Relaxed structures: GaAs0.6875Sb0.3125/AlAs0.6875Sb0.3125 on AlAs0.75Sb0.25(001)

Each layer is strained to the substrate's lattice, and an alloy is one quasirandom cell.

Bulk AlAs0.6875Sb0.3125, strained in its (001) plane (16 Al, 11 As and 5 Sb atoms), relaxed in r2SCAN+rVV10:
32
Lattice="8.1883 0 0 0 8.1883 0 0 0 11.6967" pbc="T T T"
Al 0.12 0.099 0.749
Al 0.007 4 0.821
Al 3.964 -0.001 0.85
Al 4.096 4.086 0.917
As 2.014 0.014 2.297
Sb 6.161 0.009 2.267
As 2.027 4.078 2.281
As 6.166 4.075 2.284
Al 2.044 2.04 3.688
Al 2.028 6.147 3.67
Al 6.141 2.135 3.788
Al 6.156 6.045 3.768
As 0.032 2.044 5.116
As 4.059 2.045 5.113
As 0.032 6.144 5.12
As 4.06 6.143 5.116
Al 0.008 0.002 6.526
Al 4.086 0.018 6.544
Al 0.106 4.093 6.468
Al 3.982 4.079 6.487
As 6.157 0.033 7.941
As 2.033 0.022 7.951
As 2.03 4.069 7.955
Sb 6.152 4.077 7.966
Al 2.041 6.128 9.295
Al 1.96 2.057 9.394
Al 6.143 6.258 9.407
Al 6.248 1.946 9.505
As 0.047 2.056 10.964
Sb 4.068 2.052 10.963
Sb 0.036 6.136 10.967
Sb 4.055 6.13 10.965

A superlattice of the two layers (24 Al, 36 As, 24 Ga and 12 Sb atoms), relaxed in r2SCAN:
96
Lattice="8.1883 0 0 0 8.1883 0 0 0 34.9402" pbc="T T T"
Ga 4.012 8.174 0.648
Ga 0.078 8.183 0.673
Ga 0.026 4.096 0.819
Ga 4.068 4.104 0.795
As 2.054 8.179 2.132
As 2.055 4.101 2.231
As 6.133 4.1 2.204
Sb 6.131 8.177 2.171
Ga 2.051 2.017 3.574
Ga 2.056 6.17 3.598
Ga 6.135 2.125 3.67
Ga 6.131 6.057 3.695
As 0.029 2.041 5.013
As 4.062 2.041 5.026
As 0.03 6.147 5.029
As 4.063 6.145 5.073
Ga 0.006 0.004 6.45
Ga 0.095 4.09 6.388
Ga 3.991 4.068 6.428
Ga 4.089 0.026 6.484
As 2.029 0.02 7.888
As 6.162 0.031 7.887
As 2.024 4.07 7.882
Sb 6.157 4.078 7.904
Ga 2.042 6.127 9.241
Ga 1.971 2.057 9.338
Ga 6.142 6.255 9.347
Ga 6.241 1.951 9.442
As 0.044 2.04 10.897
Sb 4.072 2.034 10.907
Sb 4.058 6.148 10.898
Sb 0.033 6.152 10.891
Ga 0.118 0.093 12.399
Ga 8.182 4.008 12.42
Ga 4.108 4.089 12.511
Ga 3.961 8.186 12.499
Sb 6.159 0.014 13.903
As 2.029 4.074 13.853
As 6.164 4.069 13.906
As 2.014 0.021 13.963
Ga 2.044 2.097 15.333
Ga 2.017 6.091 15.295
Ga 6.14 2.131 15.425
Ga 6.168 6.047 15.384
As 4.062 6.091 16.726
As 0.03 2.096 16.79
As 4.06 2.095 16.778
As 0.031 6.091 16.778
Al 0.091 8.184 18.099
Al 4 8.175 18.073
Al 0.023 4.098 18.248
Al 4.069 4.106 18.223
As 6.132 4.104 19.632
As 2.055 8.179 19.576
Sb 6.131 8.178 19.603
As 2.055 4.103 19.662
Al 2.051 2.021 21.01
Al 2.058 6.168 21.037
Al 6.133 2.137 21.114
Al 6.129 6.051 21.142
As 0.033 2.038 22.451
As 4.057 2.039 22.468
As 0.034 6.152 22.47
As 4.059 6.151 22.519
Al 0.104 4.09 23.825
Al 0.008 0.007 23.893
Al 4.086 0.028 23.932
Al 3.982 4.069 23.868
As 2.027 0.025 25.338
As 6.162 0.037 25.327
As 2.022 4.065 25.338
Sb 6.157 4.074 25.355
Al 2.039 6.128 26.691
Al 1.96 2.056 26.794
Al 6.143 6.266 26.804
Al 6.251 1.94 26.908
As 0.049 2.043 28.376
Sb 4.068 2.039 28.377
Sb 0.036 6.145 28.377
Sb 4.053 6.142 28.376
Al 0.13 0.101 29.889
Al 8.187 3.996 29.918
Al 4.105 4.085 30.018
Al 3.95 8.187 29.996
Sb 6.163 0.012 31.411
As 2.025 4.072 31.365
As 6.17 4.068 31.401
As 2.009 0.018 31.481
Al 2.043 2.093 32.846
Al 2.018 6.092 32.808
Al 6.141 2.144 32.938
Al 6.167 6.033 32.899
As 4.063 6.088 34.226
As 0.029 2.095 34.289
As 4.062 2.095 34.275
As 0.03 6.089 34.278
